Relaxed structures: amorphous Si57Al43 oxynitride with 34% N

A learned potential made each cell by melting and quenching, and DFT then relaxed it at 0 K.

A cell of the glass, with its volume free (Al17N21O40Si23), relaxed in r2SCAN+rVV10:
101
Lattice="10.6709 0 0 0 10.6709 0 0 0 10.6709" pbc="T T T"
O 2.517 2.973 0.416
N 4.065 5.52 0.605
Al 4.383 7.436 0.561
Si 6.816 9.217 0.619
Al 10.069 0.274 0.676
O 0.841 1.379 0.92
O 1.015 6.399 1.24
O 6.149 3.708 1.338
N 8.16 6.362 1.389
Al 1.55 8.468 1.404
O 5.737 8.336 1.506
O 3.352 8.382 1.636
O 7.934 9.919 1.592
O 0.111 9.677 1.706
Si 4.803 4.514 1.806
Al 1.873 2.463 2.109
Si 7.303 3.04 2.294
O 3.515 3.541 2.44
N 8.787 3.407 2.573
Si 0.917 6.244 2.92
O 2.446 1.138 3.004
O 6.582 1.79 2.964
O 0.79 3.447 2.956
Si 8.666 6.492 2.958
Al 4.71 8.842 3.022
N 1.153 7.919 3.177
Si 7.909 9.501 3.194
N 4.957 5.128 3.377
N 8.857 8.139 3.387
Al 10.387 9.186 3.428
N 10.116 5.646 3.46
Si 10.026 3.881 3.571
O 2.257 5.597 3.55
O 6.321 10.013 3.556
Si 3.407 4.521 3.797
O 7.493 5.892 3.94
O 8.99 10.565 3.905
O 5.385 7.645 4.045
N 3.413 9.618 4.084
Si 5.944 6.189 4.236
Si 3.125 0.608 4.337
Si 6.162 0.903 4.26
Si 2.101 8.631 4.394
O 4.623 1.243 4.492
O 0.849 9.698 4.795
O 9.909 3.347 5.114
O 3.285 3.67 5.102
O 2.364 7.588 5.559
Al 8.493 0.017 5.65
N 6.962 1.002 5.72
O 7.849 9.018 5.711
N 2.338 1.159 5.82
O 5.808 5.817 5.813
Si 2.992 2.658 6.334
Al 1.088 10.558 6.344
O 7.531 3.816 6.598
O 9.976 10.617 6.634
Al 9.21 3.366 6.678
O 8.216 6.27 6.804
Si 7.849 7.902 6.804
Si 6.853 5.209 6.892
O 4.518 2.488 7.026
Al 5.804 1.16 7.149
O 2.042 3.61 7.244
Si 2.086 7.643 7.156
O 0.802 6.723 7.417
O 6.396 7.949 7.573
N 1.683 9.291 7.602
O 10.214 4.519 7.747
O 9.185 8.171 7.729
O 9.196 2.058 7.838
O 3.397 6.956 7.775
Al 9.867 6.38 7.884
O 5.13 10.368 7.96
Al 5.026 6.883 8.237
Al 9.453 9.848 8.169
N 5.956 5.268 8.312
O 7.786 10.433 8.34
Al 5.321 3.541 8.39
Si 0.998 4.014 8.41
O 6.34 2.105 8.651
Al 6.484 9.266 8.804
Si 9.927 1.665 9.207
N 0.754 2.478 9.182
O 3.898 3.619 9.295
Si 1.452 9.642 9.257
N 10.572 10.527 9.457
N 1.633 5.141 9.61
O 4.748 8.195 9.619
Al 4.34 10.26 9.555
Al 7.286 1.022 9.668
N 9.836 6.491 9.736
N 2.629 0.211 9.834
N 7.561 8.273 10.084
N 1.457 8.196 10.212
Si 1.801 1.675 10.274
Si 3.048 4.469 10.322
Si 0.796 6.56 10.251
N 6.027 10.451 10.392
N 8.84 1.447 10.512
Si 8.516 6.999 10.647

A cell of the glass, with its volume free (Al18N20O41Si22), relaxed in r2SCAN+rVV10:
101
Lattice="10.493 0 0 0 10.493 0 0 0 10.493" pbc="T T T"
Al 5.347 2.077 0.029
Si 1.271 9.148 0.211
O 1.99 0.056 0.362
O 7.065 1.821 0.399
Si 10.13 4.777 0.619
O 10.41 6.413 0.643
O 4.405 6.691 0.56
N 8.495 4.289 0.801
O 2.171 8.029 0.945
N 1.968 2.61 1.033
Si 3.218 3.772 1.04
O 8.203 7.595 1.144
O 4.541 9.243 1.092
O 10.481 9.114 1.261
N 4.726 3.131 1.444
Si 3.705 7.874 1.393
Al 7.533 5.881 1.487
Al 8.097 2.579 1.558
O 9.574 1.59 1.724
O 2.738 5.007 1.983
Al 9.746 7.606 2.083
O 0.16 4.154 2.219
Al 0.693 2.318 2.26
Al 10.029 10.446 2.363
O 6.291 6.474 2.52
O 5.031 0.983 2.941
Si 5.439 2.612 2.932
O 7.059 2.774 2.908
O 9.102 6.102 2.993
N 3.708 7.341 3.016
Si 2.615 6.052 3.228
N 0.888 0.785 3.264
O 1.005 6.501 3.266
O 9.374 9.073 3.361
Si 10.408 5.253 3.493
Si 5.391 7.311 3.544
O 5.69 8.922 3.666
Si 5.151 10.379 4.109
N 4.957 3.294 4.42
O 2.823 5.271 4.624
Si 1.387 0.398 4.778
O 0.196 4.384 4.798
O 8.824 0.545 5.027
Al 4.456 4.949 5.047
N 5.459 6.496 4.995
Si 9.363 9.493 4.986
N 3.547 10.332 5.015
O 6.249 0.458 5.147
N 0.533 9.552 5.536
N 1.839 1.85 5.635
O 8.359 8.529 5.778
Si 5.727 2.996 5.938
O 8.058 5.446 5.928
Si 7.571 0.932 6.052
Si 3.332 1.279 6.104
N 7.354 2.604 6.143
Al 1.104 3.52 6.117
Si 6.471 5.967 6.192
Si 3.719 9.253 6.468
Al 8.485 3.867 6.724
N 5.477 4.576 6.652
O 5.255 9.021 6.717
Al 0.937 8.247 6.782
N 4.589 2.09 6.862
N 2.724 7.962 6.867
Al 6.988 8.924 6.913
O 10.11 3.225 7.029
O 10.326 6.983 7.311
O 6.96 7.124 7.285
O 3.192 0.107 7.404
N 7.574 0.078 7.506
O 2.156 4.141 7.487
Al 8.619 6.488 7.557
Al 4.468 0.996 8.318
Al 4.63 4.386 8.34
O 8.28 4.833 8.257
Si 3.25 7.282 8.401
N 4.593 6.224 8.498
Al 10.192 2.753 8.75
Si 1.859 4.787 8.992
N 1.9 6.449 9.013
O 0.944 1.61 9.076
O 8.509 2.378 9.054
O 5.793 3.34 9.215
O 8.837 7.396 9.169
O 3.776 8.683 9.199
O 0.714 8.773 9.245
Al 7.576 0.745 9.295
Al 0.177 7.069 9.267
N 5.612 0.366 9.546
O 3.566 1.771 9.618
Al 7.505 3.956 9.625
N 0.36 4.266 9.671
N 6.296 8.162 9.782
O 3.228 4.26 9.858
Si 5.504 6.631 9.86
Si 5.08 9.337 10.026
Si 2.063 1.54 10.223
Si 7.935 8.353 10.19
O 8.325 9.898 10.217
O 6.646 5.574 10.343

A cell of the glass, with its volume free (Al17N21O40Si23), relaxed in r2SCAN+rVV10:
101
Lattice="10.4252 0 0 0 10.4252 0 0 0 10.4252" pbc="T T T"
O 3.601 2.025 0.032
Al 2.738 5.31 0.04
Al 4.412 0.177 0.098
O 2.953 9.707 0.082
O 4.482 4.914 0.187
Al 8.585 4.7 0.316
Si 9.652 7.486 0.264
O 5.741 9.147 0.255
O 1.052 1.664 0.626
O 8.989 2.879 0.666
Al 5.791 5.914 0.785
N 2.601 6.989 0.793
O 1.984 4.06 0.928
Si 2.372 2.516 1.042
O 9.451 0.241 1.248
O 7.031 4.783 1.336
O 5.582 2.809 1.428
O 4.891 0.317 1.902
O 9.575 7.405 1.875
Al 5.455 8.911 2.065
O 9.507 4.777 2.178
N 5.142 6.941 2.163
Si 3.427 7.076 2.323
Al 9.072 3.126 2.496
N 2.851 2.228 2.615
O 3.474 8.725 2.626
O 1.227 10.191 2.638
Si 10.124 0.316 2.717
Si 6.167 3.621 2.706
Si 4.216 1.346 3.067
Al 9.505 6.254 3.141
O 6.707 8.383 3.243
N 10.213 1.953 3.29
N 7.548 3.021 3.504
Si 2.449 9.661 3.552
O 9.098 9.857 3.612
Si 6.328 6.801 3.66
N 5.751 4.967 3.8
N 2.977 6.378 3.837
Al 1.551 2.441 3.858
O 5.231 2.373 3.865
O 7.896 6.16 4.012
N 3.568 0.281 4.244
O 6.317 0.037 4.502
O 1.648 8.673 4.544
N 0.222 6.277 4.641
Al 7.548 4.481 4.717
Si 7.909 9.964 4.715
Al 4.323 5.52 4.804
Si 1.702 7.069 4.755
O 1.346 3.828 4.897
Al 6.672 1.92 5.005
O 1.235 1.239 5.153
Al 9.749 2.03 5.176
O 9.274 3.913 5.184
O 5.579 6.963 5.331
Si 0.208 4.809 5.515
Al 4.797 10.331 5.492
N 8.276 1.009 5.583
O 7.938 8.588 5.572
O 6.876 3.646 6.186
O 3.692 4.871 6.292
O 5.346 1.34 6.41
O 2.186 7.259 6.405
N 4.25 8.994 6.59
Si 1.435 1.275 6.771
Si 5.404 7.762 6.93
O 10.278 1.751 6.996
Si 8.273 8.346 7.149
N 0.223 4.904 7.243
Si 2.684 8.786 7.189
O 1.842 10.165 7.212
O 8.911 6.871 7.336
Al 8.818 0.831 7.476
N 2.265 2.564 7.458
Al 3.745 3.646 7.581
Al 3.064 6.167 7.574
O 9.219 9.557 7.585
O 4.703 6.654 7.832
Si 7.098 3.464 7.866
N 6.708 8.42 7.885
Si 5.766 1.473 8.014
Si 1.256 3.836 8.122
N 7.412 1.783 8.15
Si 9.319 5.59 8.275
N 5.345 3.172 8.445
O 2.517 7.949 8.625
N 8.059 4.513 8.708
N 2.577 4.819 8.684
O 5.021 0.445 8.925
O 0.246 3.282 9.244
O 9.7 0.819 9.344
Si 6.811 8.316 9.667
N 9.709 5.993 9.916
O 6.615 6.778 10.023
N 8.417 8.67 10.122
Si 10.174 2.137 10.234
Al 4.921 3.239 10.309
Si 2.133 8.374 10.259
N 0.458 8.675 10.286
Si 9.633 9.846 10.257
